Relaxed structures from a DFT study of these cases:
- Zn (P63/mmc)
- pseudomorphic Zn on Ta(100)

They can include metastable forms and reference structures, such as a clean host or a free molecule. Learned potentials proposed many of the starting structures, and made any amorphous part.

Whole layers (Ta10Zn), relaxed in r2SCAN+rVV10 with the first 2 atoms held:
11
Lattice="3.2942 0 0 0 3.2942 0 0 0 36.8" pbc="T T F"
Ta 0 0 2
Ta 1.647 1.647 3.647
Ta 0 0 5.259
Ta 1.647 1.647 6.945
Ta 0 0 8.591
Ta 1.647 1.647 10.233
Ta 0 0 11.872
Ta 1.647 1.647 13.571
Ta 0 0 15.189
Ta 1.647 1.647 16.749
Zn 0 0 18.206

Whole layers (Ta10Zn), relaxed in PBEsol with the first 2 atoms held:
11
Lattice="3.2815 0 0 0 3.2815 0 0 0 36.6579" pbc="T T F"
Ta 0 0 1.992
Ta 1.641 1.641 3.633
Ta 0 0 5.237
Ta 1.641 1.641 6.917
Ta 0 0 8.551
Ta 1.641 1.641 10.19
Ta 0 0 11.817
Ta 1.64 1.64 13.507
Ta 3.281 3.281 15.12
Ta 1.64 1.64 16.669
Zn 3.281 3.281 18.136

Whole layers (Ta10Zn), relaxed in rev-vdW-DF2 with the first 2 atoms held:
11
Lattice="3.3005 0 0 0 3.3005 0 0 0 36.8703" pbc="T T F"
Ta 0 0 2.004
Ta 1.65 1.65 3.654
Ta 0 0 5.27
Ta 1.65 1.65 6.959
Ta 0 0 8.602
Ta 1.65 1.65 10.252
Ta 0 0 11.888
Ta 1.65 1.65 13.587
Ta 3.3 3.3 15.211
Ta 1.65 1.65 16.765
Zn 3.3 3.3 18.275

Whole layers (Ta10Zn), relaxed in RPBE with the first 2 atoms held:
11
Lattice="3.3392 0 0 0 3.3392 0 0 0 37.3027" pbc="T T F"
Ta 0 0 2.027
Ta 1.67 1.67 3.697
Ta 0 0 5.332
Ta 1.67 1.67 7.038
Ta 0 0 8.703
Ta 1.67 1.67 10.371
Ta 0 0 12.03
Ta 1.67 1.67 13.748
Ta 0 0 15.392
Ta 1.67 1.67 16.961
Zn 0 0 18.496

Whole layers (Ta10Zn2), relaxed in r2SCAN+rVV10 with the first 2 atoms held:
12
Lattice="3.2942 0 0 0 3.2942 0 0 0 36.8" pbc="T T F"
Ta 0 0 2
Ta 1.647 1.647 3.647
Ta 0 0 5.257
Ta 1.647 1.647 6.947
Ta 0 0 8.595
Ta 1.647 1.647 10.24
Ta 0 0 11.886
Ta 1.647 1.647 13.572
Ta 0 0 15.2
Ta 1.647 1.647 16.709
Zn 0 0 18.33
Zn 1.647 1.647 19.515

Whole layers (Ta10Zn2), relaxed in PBEsol with the first 2 atoms held:
12
Lattice="3.2815 0 0 0 3.2815 0 0 0 36.6579" pbc="T T F"
Ta 0 0 1.992
Ta 1.641 1.641 3.633
Ta 0 0 5.236
Ta 1.641 1.641 6.918
Ta 0 0 8.556
Ta 1.641 1.641 10.195
Ta 0 0 11.83
Ta 1.641 1.641 13.507
Ta 0 0 15.127
Ta 1.641 1.641 16.636
Zn 0 0 18.244
Zn 1.641 1.641 19.438

Whole layers (Ta10Zn2), relaxed in rev-vdW-DF2 with the first 2 atoms held:
12
Lattice="3.3005 0 0 0 3.3005 0 0 0 36.8703" pbc="T T F"
Ta 0 0 2.004
Ta 1.65 1.65 3.654
Ta 0 0 5.269
Ta 1.65 1.65 6.959
Ta 0 0 8.607
Ta 1.65 1.65 10.256
Ta 0 0 11.9
Ta 1.65 1.65 13.584
Ta 0 0 15.217
Ta 1.65 1.65 16.734
Zn 0 0 18.346
Zn 1.65 1.65 19.6

Whole layers (Ta10Zn2), relaxed in RPBE with the first 2 atoms held:
12
Lattice="3.3392 0 0 0 3.3392 0 0 0 37.3027" pbc="T T F"
Ta 0 0 2.027
Ta 1.67 1.67 3.697
Ta 0 0 5.33
Ta 1.67 1.67 7.04
Ta 0 0 8.708
Ta 1.67 1.67 10.377
Ta 0 0 12.043
Ta 1.67 1.67 13.748
Ta 0 0 15.404
Ta 1.67 1.67 16.931
Zn 0 0 18.573
Zn 1.67 1.67 19.864

Whole layers (Ta10Zn3), relaxed in r2SCAN+rVV10 with the first 2 atoms held:
13
Lattice="3.2942 0 0 0 3.2942 0 0 0 36.8" pbc="T T F"
Ta 0 0 2
Ta 1.647 1.647 3.647
Ta 0 0 5.257
Ta 1.647 1.647 6.945
Ta 0 0 8.594
Ta 1.647 1.647 10.236
Ta 0 0 11.878
Ta 1.647 1.647 13.571
Ta 0 0 15.199
Ta 1.647 1.647 16.723
Zn 0 0 18.192
Zn 1.647 1.647 19.655
Zn 0 0 20.854

Whole layers (Ta10Zn3), relaxed in PBEsol with the first 2 atoms held:
13
Lattice="3.2815 0 0 0 3.2815 0 0 0 36.6579" pbc="T T F"
Ta 0 0 1.992
Ta 1.641 1.641 3.633
Ta 0 0 5.237
Ta 1.641 1.641 6.917
Ta 0 0 8.555
Ta 1.641 1.641 10.192
Ta 0 0 11.825
Ta 1.641 1.641 13.508
Ta 0 0 15.129
Ta 1.641 1.641 16.653
Zn 0 0 18.121
Zn 1.641 1.641 19.574
Zn 0 0 20.793

Whole layers (Ta10Zn3), relaxed in rev-vdW-DF2 with the first 2 atoms held:
13
Lattice="3.3005 0 0 0 3.3005 0 0 0 36.8703" pbc="T T F"
Ta 0 0 2.004
Ta 1.65 1.65 3.654
Ta 0 0 5.269
Ta 1.65 1.65 6.958
Ta 0 0 8.604
Ta 1.65 1.65 10.252
Ta 0 0 11.894
Ta 1.651 1.651 13.583
Ta 0.001 0.001 15.215
Ta 1.651 1.651 16.749
Zn 0.001 0.001 18.229
Zn 1.651 1.651 19.698
Zn 0.001 0.001 20.994

Whole layers (Ta10Zn3), relaxed in RPBE with the first 2 atoms held:
13
Lattice="3.3392 0 0 0 3.3392 0 0 0 37.3027" pbc="T T F"
Ta 0 0 2.027
Ta 1.67 1.67 3.697
Ta 0 0 5.33
Ta 1.67 1.67 7.037
Ta 0 0 8.706
Ta 1.67 1.67 10.372
Ta 0 0 12.036
Ta 1.67 1.67 13.747
Ta 0 0 15.399
Ta 1.67 1.67 16.944
Zn 0 0 18.448
Zn 1.67 1.67 19.955
Zn 0 0 21.29

Whole layers (Ta10Zn, net moment 1.3 μB), relaxed in r2SCAN+rVV10 with the first 2 atoms held:
11
Lattice="3.2942 0 0 0 3.2942 0 0 0 36.8" pbc="T T F"
Ta 0 0 2
Ta 1.647 1.647 3.647
Ta 0 0 5.257
Ta 1.647 1.647 6.951
Ta 0 0 8.585
Ta 1.647 1.647 10.223
Ta 0 0 11.896
Ta 1.647 1.647 13.511
Ta 0 0 15.117
Zn 1.647 1.647 16.553
Ta 0 0 17.932

Whole layers (Ta10Zn), relaxed in PBEsol with the first 2 atoms held:
11
Lattice="3.2815 0 0 0 3.2815 0 0 0 36.6579" pbc="T T F"
Ta 0 0 1.992
Ta 1.641 1.641 3.633
Ta 0 0 5.235
Ta 1.641 1.641 6.922
Ta 0 0 8.544
Ta 1.641 1.641 10.175
Ta 0 0 11.841
Ta 1.641 1.641 13.436
Ta 0 0 15.058
Zn 1.641 1.641 16.489
Ta 0 0 17.815

Whole layers (Ta10Zn), relaxed in rev-vdW-DF2 with the first 2 atoms held:
11
Lattice="3.3005 0 0 0 3.3005 0 0 0 36.8703" pbc="T T F"
Ta 0 0 2.004
Ta 1.65 1.65 3.654
Ta 0 0 5.268
Ta 1.65 1.65 6.963
Ta 0 0 8.595
Ta 1.65 1.65 10.236
Ta 0 0 11.911
Ta 1.65 1.65 13.518
Ta 0 0 15.147
Zn 1.65 1.65 16.597
Ta 0 0 17.934

Whole layers (Ta10Zn, net moment 0.3 μB), relaxed in RPBE with the first 2 atoms held:
11
Lattice="3.3392 0 0 0 3.3392 0 0 0 37.3027" pbc="T T F"
Ta 0 0 2.027
Ta 1.67 1.67 3.697
Ta 0 0 5.33
Ta 1.67 1.67 7.044
Ta 0 0 8.699
Ta 1.67 1.67 10.362
Ta 0 0 12.055
Ta 1.67 1.67 13.684
Ta 0 0 15.328
Zn 1.67 1.67 16.799
Ta 0 0 18.158
